Relaxed structures from a DFT study of AlH3(N(CH3)3) adsorbed on Al/Ni-terminated NiAl(110) precovered with 12.8 Al per nm²

They can include metastable forms and reference structures, such as a clean host or a free molecule. Learned potentials proposed many of the starting structures, and made any amorphous part.

A slab (Al45C3H12NNi32), relaxed in rev-vdW-DF2 with the first 32 atoms held:
93
Lattice="9.9787 0 0 -3.3262 9.408 0 0 0 27.5" pbc="T T F"
Ni 0 0 6
Al 2.495 0 6
Ni 4.989 0 6
Al 7.484 0 6
Al -0.832 2.352 6
Ni 1.663 2.352 6
Al 4.158 2.352 6
Ni 6.652 2.352 6
Ni -1.663 4.704 6
Al 0.832 4.704 6
Ni 3.326 4.704 6
Al 5.821 4.704 6
Al -2.495 7.056 6
Ni 0 7.056 6
Al 2.495 7.056 6
Ni 4.989 7.056 6
Al 0.832 1.176 8.037
Ni 3.326 1.176 8.037
Al 5.821 1.176 8.037
Ni 8.316 1.176 8.037
Ni 0 3.528 8.037
Al 2.495 3.528 8.037
Ni 4.989 3.528 8.037
Al 7.484 3.528 8.037
Al -0.832 5.88 8.037
Ni 1.663 5.88 8.037
Al 4.158 5.88 8.037
Ni 6.653 5.88 8.037
Ni -1.663 8.232 8.037
Al 0.832 8.232 8.037
Ni 3.326 8.232 8.037
Al 5.821 8.232 8.037
Al 0.837 4.713 10.026
Al 2.492 7.054 10.031
Al 2.487 0 10.052
Al 7.491 0.011 10.085
Al 9.135 2.337 10.079
Ni 1.66 2.357 10.069
Al 4.163 2.354 10.051
Ni 6.646 2.354 10.089
Ni -1.659 4.704 10.069
Ni 3.327 4.707 10.073
Al 5.821 4.698 10.052
Al -2.496 7.063 10.051
Ni 0.001 7.059 10.074
Ni 4.985 7.056 10.077
Ni -3.324 9.404 10.088
Ni 1.662 9.405 10.077
Ni 0.04 3.588 12.034
Ni 1.663 5.883 12.017
Al 5.82 1.142 12.127
Al 0.832 1.213 12.121
Ni 3.326 1.177 12.064
Al 2.52 3.537 12.119
Ni 5.035 3.495 12.063
Al 7.516 3.543 12.121
Al -0.835 5.909 12.12
Al 4.157 5.851 12.129
Ni 6.65 5.882 12.064
Al 0.801 8.224 12.131
Ni 3.283 8.173 12.064
Al 5.786 8.222 12.127
Ni -1.712 8.266 12.062
Ni 8.314 1.177 12.186
Al 2.577 0.066 14.128
Al 4.069 2.295 14.128
Al -0.687 2.56 14.128
Al 0.839 4.719 14.089
Al 5.848 4.806 14.129
Al 2.484 7.041 14.114
Al 7.455 6.955 14.128
Al 4.014 9.209 14.158
Al 9.921 0.045 14.606
Al 6.711 2.316 14.606
Al 3.379 4.662 15.048
Al -0.06 7.098 15.04
H 3.115 4.862 16.732
H 0.213 6.927 16.726
H 1.061 2.927 16.783
H -0.939 4.346 16.767
Al 1.762 6.033 16.807
C 1.245 3.233 17.823
C -0.722 4.627 17.808
H 2.465 7.023 17.848
H 2.322 3.19 18.024
N 0.749 4.621 18.027
H -1.122 5.63 17.999
H 0.712 2.547 18.503
H -1.2 3.9 18.487
C 1.029 5.031 19.427
H 2.111 5.019 19.602
H 0.658 6.051 19.59
H 0.531 4.339 20.127

A slab (Al45C3H12NNi32), relaxed in rev-vdW-DF2 with the first 32 atoms held:
93
Lattice="9.9787 0 0 -3.3262 9.408 0 0 0 27.5" pbc="T T F"
Ni 0 0 6
Al 2.495 0 6
Ni 4.989 0 6
Al 7.484 0 6
Al -0.832 2.352 6
Ni 1.663 2.352 6
Al 4.158 2.352 6
Ni 6.652 2.352 6
Ni -1.663 4.704 6
Al 0.832 4.704 6
Ni 3.326 4.704 6
Al 5.821 4.704 6
Al -2.495 7.056 6
Ni 0 7.056 6
Al 2.495 7.056 6
Ni 4.989 7.056 6
Al 0.832 1.176 8.037
Ni 3.326 1.176 8.037
Al 5.821 1.176 8.037
Ni 8.316 1.176 8.037
Ni 0 3.528 8.037
Al 2.495 3.528 8.037
Ni 4.989 3.528 8.037
Al 7.484 3.528 8.037
Al -0.832 5.88 8.037
Ni 1.663 5.88 8.037
Al 4.158 5.88 8.037
Ni 6.653 5.88 8.037
Ni -1.663 8.232 8.037
Al 0.832 8.232 8.037
Ni 3.326 8.232 8.037
Al 5.821 8.232 8.037
Al 4.155 2.34 10.034
Al 0.833 4.717 10.023
Ni 3.335 4.691 10.032
Al 5.825 4.701 10.039
Al 2.49 7.044 10.03
Ni -0.001 0.003 10.086
Al 7.498 0.018 10.08
Ni 1.647 2.348 10.063
Al 9.131 2.341 10.085
Ni 6.645 2.353 10.083
Ni 8.305 4.717 10.095
Al -2.486 7.074 10.088
Ni 0.002 7.063 10.087
Ni 5.004 7.065 10.062
Al -0.839 9.405 10.076
Ni 1.665 9.401 10.085
Ni 4.996 3.484 12.019
Ni 0.045 3.605 12.034
Ni 1.614 5.899 12.035
Ni 3.314 8.166 12.02
Al 5.837 1.135 12.127
Al 0.832 1.226 12.118
Ni 3.336 1.225 12.085
Al 7.515 3.516 12.119
Al 2.506 3.555 12.08
Al 4.141 5.843 12.058
Ni 6.626 5.843 12.107
Al -0.853 5.892 12.14
Al 5.799 8.215 12.128
Al 0.842 8.265 12.143
Ni 8.32 1.165 12.226
Ni -1.649 8.277 12.165
Al 5.74 4.658 14.034
Al 4.113 2.347 14.139
Al 0.893 4.709 14.137
Al 2.638 6.91 14.093
Al 7.395 6.95 14.094
Al 2.549 0.198 14.2
Al -0.674 2.642 14.15
Al 4.018 9.104 14.174
Al 9.887 0.138 14.539
Al 6.782 2.202 14.575
Al 0.047 7.168 14.597
Al 3.32 4.598 15.286
H 7.086 6.856 15.743
Al 5.483 5.943 16.312
H 8.119 4.314 16.566
H 3.89 4.972 16.849
H 4.99 7.297 17.001
H 6.123 3.03 17.22
H -1.556 5.905 17.32
C 8.008 4.903 17.488
N 6.567 5.01 17.843
C 6.048 3.646 18.128
H -1.422 4.405 18.306
H 4.996 3.707 18.429
H 6.645 3.182 18.932
H 6.819 6.851 18.858
C 6.427 5.848 19.061
H 5.365 5.932 19.326
H 6.984 5.39 19.895

A slab (Al45C3H12NNi32), relaxed in rev-vdW-DF2 with the first 32 atoms held:
93
Lattice="9.9787 0 0 -3.3262 9.408 0 0 0 27.5" pbc="T T F"
Ni 0 0 6
Al 2.495 0 6
Ni 4.989 0 6
Al 7.484 0 6
Al -0.832 2.352 6
Ni 1.663 2.352 6
Al 4.158 2.352 6
Ni 6.652 2.352 6
Ni -1.663 4.704 6
Al 0.832 4.704 6
Ni 3.326 4.704 6
Al 5.821 4.704 6
Al -2.495 7.056 6
Ni 0 7.056 6
Al 2.495 7.056 6
Ni 4.989 7.056 6
Al 0.832 1.176 8.037
Ni 3.326 1.176 8.037
Al 5.821 1.176 8.037
Ni 8.316 1.176 8.037
Ni 0 3.528 8.037
Al 2.495 3.528 8.037
Ni 4.989 3.528 8.037
Al 7.484 3.528 8.037
Al -0.832 5.88 8.037
Ni 1.663 5.88 8.037
Al 4.158 5.88 8.037
Ni 6.653 5.88 8.037
Ni -1.663 8.232 8.037
Al 0.832 8.232 8.037
Ni 3.326 8.232 8.037
Al 5.821 8.232 8.037
Al 0.831 4.704 10.028
Al 2.491 7.051 10.024
Ni 4.99 0 10.067
Al 7.494 0.015 10.076
Al 9.138 2.34 10.084
Ni 1.662 2.356 10.079
Al 4.163 2.355 10.055
Ni 6.646 2.36 10.091
Ni -1.66 4.705 10.079
Ni 3.322 4.7 10.067
Al 5.821 4.699 10.055
Al -2.495 7.063 10.056
Ni -0.003 7.051 10.068
Ni 4.989 7.057 10.067
Ni -3.318 9.405 10.091
Al -0.837 9.407 10.055
Ni 1.662 5.88 12.001
Ni 3.287 8.178 12.034
Al 5.815 1.141 12.126
Al 0.83 1.211 12.129
Ni 3.325 1.179 12.072
Al 2.523 3.541 12.13
Ni 5.037 3.498 12.074
Al 7.516 3.539 12.129
Ni 0.038 3.583 12.065
Al -0.83 5.912 12.131
Al 4.16 5.854 12.106
Ni 6.654 5.881 12.072
Al 0.805 8.226 12.106
Al 5.789 8.216 12.126
Ni -1.709 8.268 12.075
Ni 8.307 1.165 12.17
Al 2.596 0.046 14.138
Al 4.051 2.309 14.142
Al -0.707 2.531 14.147
Al 0.835 4.707 14.097
Al 5.83 4.814 14.138
Al 7.475 6.942 14.141
Al 2.487 7.05 14.072
Al 4.015 9.207 14.138
Al 9.931 0.026 14.608
Al 6.691 2.315 14.609
Al 3.346 4.687 15.055
Al -0.028 7.066 15.053
H 2.958 4.769 16.737
H 0.172 6.725 16.735
Al 1.29 5.355 16.852
H 3.71 7.367 17.227
H 2.224 8.351 17.252
H 0.553 4.298 17.801
C 2.889 7.725 17.863
N 2.131 6.568 18.398
H 3.881 5.394 18.611
H 0.367 7.71 18.666
H 3.301 8.328 18.692
C 3.032 5.727 19.22
C 1.024 7.057 19.254
H 2.48 4.846 19.576
H 0.443 6.2 19.619
H 3.405 6.305 20.083
H 1.431 7.622 20.11

A slab (Al45C3H12NNi32), relaxed in rev-vdW-DF2 with the first 32 atoms held:
93
Lattice="9.9787 0 0 -3.3262 9.408 0 0 0 27.5" pbc="T T F"
Ni 0 0 6
Al 2.495 0 6
Ni 4.989 0 6
Al 7.484 0 6
Al -0.832 2.352 6
Ni 1.663 2.352 6
Al 4.158 2.352 6
Ni 6.652 2.352 6
Ni -1.663 4.704 6
Al 0.832 4.704 6
Ni 3.326 4.704 6
Al 5.821 4.704 6
Al -2.495 7.056 6
Ni 0 7.056 6
Al 2.495 7.056 6
Ni 4.989 7.056 6
Al 0.832 1.176 8.037
Ni 3.326 1.176 8.037
Al 5.821 1.176 8.037
Ni 8.316 1.176 8.037
Ni 0 3.528 8.037
Al 2.495 3.528 8.037
Ni 4.989 3.528 8.037
Al 7.484 3.528 8.037
Al -0.832 5.88 8.037
Ni 1.663 5.88 8.037
Al 4.158 5.88 8.037
Ni 6.653 5.88 8.037
Ni -1.663 8.232 8.037
Al 0.832 8.232 8.037
Ni 3.326 8.232 8.037
Al 5.821 8.232 8.037
Al 4.162 2.357 10.024
Al 5.822 4.705 10.028
Ni 4.989 0 10.067
Al 7.49 0.001 10.055
Ni 9.97 0.003 10.09
Al 9.147 2.345 10.055
Ni 1.664 2.351 10.067
Ni 6.655 2.357 10.068
Al 0.831 4.71 10.055
Ni 3.33 4.708 10.067
Ni 8.312 4.704 10.079
Ni 0.006 7.049 10.091
Al -2.486 7.068 10.084
Al 2.489 7.053 10.056
Ni 4.99 7.052 10.079
Al -0.842 9.393 10.076
Ni 3.365 1.231 12.034
Ni 4.99 3.528 12.002
Ni 8.361 1.14 12.074
Al 0.863 1.192 12.126
Al 5.847 1.182 12.107
Ni -0.002 3.527 12.072
Al 7.483 3.496 12.13
Al 2.492 3.555 12.105
Ni 6.614 5.825 12.066
Al -0.864 5.869 12.129
Ni 1.615 5.91 12.075
Al 4.129 5.867 12.13
Ni 3.327 8.229 12.072
Al 5.822 8.197 12.129
Al 0.837 8.267 12.126
Ni -1.655 8.243 12.17
Al 2.638 0.2 14.137
Al 4.161 2.361 14.072
Al -0.824 2.466 14.142
Al 0.824 4.592 14.138
Al 5.819 4.7 14.098
Al 7.358 6.877 14.147
Al 2.601 7.1 14.141
Al 4.059 9.36 14.137
Al -0.039 7.092 14.608
Al -3.277 9.383 14.609
Al 6.676 2.336 15.05
Al 3.308 4.726 15.058
H 6.472 2.669 16.732
H 3.696 4.645 16.741
Al 5.359 4.04 16.854
H 4.23 1.096 17.205
H 2.824 2.191 17.252
H 6.11 5.083 17.806
C 3.634 1.754 17.852
N 4.494 2.835 18.392
H 6.166 1.547 18.577
H 3.201 1.162 18.678
H 2.854 4.142 18.688
C 5.586 2.239 19.199
C 3.685 3.718 19.265
H 6.248 3.038 19.558
H 4.316 4.535 19.638
H 5.163 1.693 20.059
H 3.283 3.142 20.116

A slab (Al45C3H12NNi32), relaxed in rev-vdW-DF2 with the first 32 atoms held:
93
Lattice="9.9787 0 0 -3.3262 9.408 0 0 0 27.5" pbc="T T F"
Ni 0 0 6
Al 2.495 0 6
Ni 4.989 0 6
Al 7.484 0 6
Al -0.832 2.352 6
Ni 1.663 2.352 6
Al 4.158 2.352 6
Ni 6.652 2.352 6
Ni -1.663 4.704 6
Al 0.832 4.704 6
Ni 3.326 4.704 6
Al 5.821 4.704 6
Al -2.495 7.056 6
Ni 0 7.056 6
Al 2.495 7.056 6
Ni 4.989 7.056 6
Al 0.832 1.176 8.037
Ni 3.326 1.176 8.037
Al 5.821 1.176 8.037
Ni 8.316 1.176 8.037
Ni 0 3.528 8.037
Al 2.495 3.528 8.037
Ni 4.989 3.528 8.037
Al 7.484 3.528 8.037
Al -0.832 5.88 8.037
Ni 1.663 5.88 8.037
Al 4.158 5.88 8.037
Ni 6.653 5.88 8.037
Ni -1.663 8.232 8.037
Al 0.832 8.232 8.037
Ni 3.326 8.232 8.037
Al 5.821 8.232 8.037
Al 0.831 4.704 10.028
Al 2.491 7.051 10.024
Ni 4.99 0 10.067
Al 7.494 0.015 10.076
Al 9.138 2.34 10.084
Ni 1.662 2.356 10.079
Al 4.163 2.355 10.055
Ni 6.647 2.36 10.091
Ni -1.66 4.705 10.079
Ni 3.322 4.7 10.068
Al 5.821 4.699 10.055
Al -2.495 7.063 10.056
Ni -0.003 7.051 10.068
Ni 4.989 7.057 10.067
Ni -3.318 9.405 10.09
Al -0.837 9.407 10.055
Ni 1.662 5.88 12.002
Ni 3.287 8.178 12.033
Al 5.816 1.142 12.126
Al 0.831 1.211 12.129
Ni 3.325 1.179 12.072
Al 2.523 3.541 12.129
Ni 5.037 3.498 12.074
Al 7.516 3.539 12.129
Ni 0.039 3.583 12.066
Al -0.83 5.912 12.132
Al 4.16 5.854 12.107
Ni 6.654 5.881 12.071
Al 0.805 8.226 12.106
Al 5.789 8.216 12.125
Ni -1.708 8.268 12.074
Ni 8.308 1.166 12.17
Al 2.596 0.048 14.138
Al 4.052 2.31 14.142
Al -0.706 2.532 14.148
Al 0.836 4.707 14.099
Al 5.832 4.814 14.137
Al 7.474 6.943 14.141
Al 2.487 7.051 14.072
Al 4.016 9.207 14.136
Al 9.931 0.026 14.608
Al 6.692 2.314 14.609
Al 3.349 4.69 15.055
Al -0.029 7.068 15.053
H 2.968 4.779 16.736
H 0.172 6.734 16.735
Al 1.304 5.374 16.853
H 3.692 7.438 17.195
H 2.185 8.389 17.238
H 0.574 4.32 17.81
C 2.871 7.777 17.84
N 2.146 6.604 18.385
H 3.926 5.472 18.575
H 0.36 7.704 18.675
H 3.28 8.389 18.664
C 3.076 5.782 19.194
C 1.041 7.069 19.256
H 2.55 4.889 19.556
H 0.486 6.2 19.632
H 3.445 6.368 20.054
H 1.447 7.647 20.103

A slab (Al44Ni32), relaxed in rev-vdW-DF2 with the first 32 atoms held:
76
Lattice="9.9787 0 0 -3.3262 9.408 0 0 0 27.5" pbc="T T F"
Ni 0 0 6
Al 2.495 0 6
Ni 4.989 0 6
Al 7.484 0 6
Al -0.832 2.352 6
Ni 1.663 2.352 6
Al 4.158 2.352 6
Ni 6.652 2.352 6
Ni -1.663 4.704 6
Al 0.832 4.704 6
Ni 3.326 4.704 6
Al 5.821 4.704 6
Al -2.495 7.056 6
Ni 0 7.056 6
Al 2.495 7.056 6
Ni 4.989 7.056 6
Al 0.832 1.176 8.037
Ni 3.326 1.176 8.037
Al 5.821 1.176 8.037
Ni 8.316 1.176 8.037
Ni 0 3.528 8.037
Al 2.495 3.528 8.037
Ni 4.989 3.528 8.037
Al 7.484 3.528 8.037
Al -0.832 5.88 8.037
Ni 1.663 5.88 8.037
Al 4.158 5.88 8.037
Ni 6.653 5.88 8.037
Ni -1.663 8.232 8.037
Al 0.832 8.232 8.037
Ni 3.326 8.232 8.037
Al 5.821 8.232 8.037
Ni 0 0 10.072
Ni 4.989 0 10.07
Al 7.493 0.013 10.057
Al 9.138 2.339 10.057
Ni 1.663 2.352 10.07
Al 4.167 2.365 10.056
Ni 6.652 2.352 10.072
Ni -1.663 4.704 10.07
Al 0.84 4.716 10.056
Ni 3.326 4.704 10.072
Al 5.812 4.691 10.056
Al 2.486 7.044 10.056
Al -2.486 7.069 10.056
Ni 0.001 7.056 10.072
Ni 4.989 7.056 10.07
Al -0.84 9.395 10.056
Ni 3.326 1.176 12.035
Ni 0.001 3.529 12.035
Ni 6.653 5.88 12.035
Ni 3.326 8.231 12.035
Al 0.833 1.18 12.12
Al 5.819 1.172 12.12
Ni 8.316 1.176 12.115
Al 2.493 3.525 12.121
Ni 4.99 3.528 12.111
Al 7.487 3.531 12.12
Al -0.834 5.878 12.121
Ni 1.663 5.88 12.107
Al 4.16 5.882 12.121
Ni -1.663 8.232 12.111
Al 0.833 8.235 12.121
Al 5.818 8.229 12.12
Al 2.569 0.11 14.13
Al 4.084 2.242 14.13
Al -0.753 2.463 14.13
Al 0.757 4.599 14.129
Al 5.9 4.811 14.13
Al 7.405 6.95 14.13
Al 2.569 7.161 14.129
Al 4.079 9.297 14.13
Al 9.976 0.003 14.682
Al 6.656 2.35 14.682
Al 3.33 4.702 14.685
Al -0.003 7.059 14.685
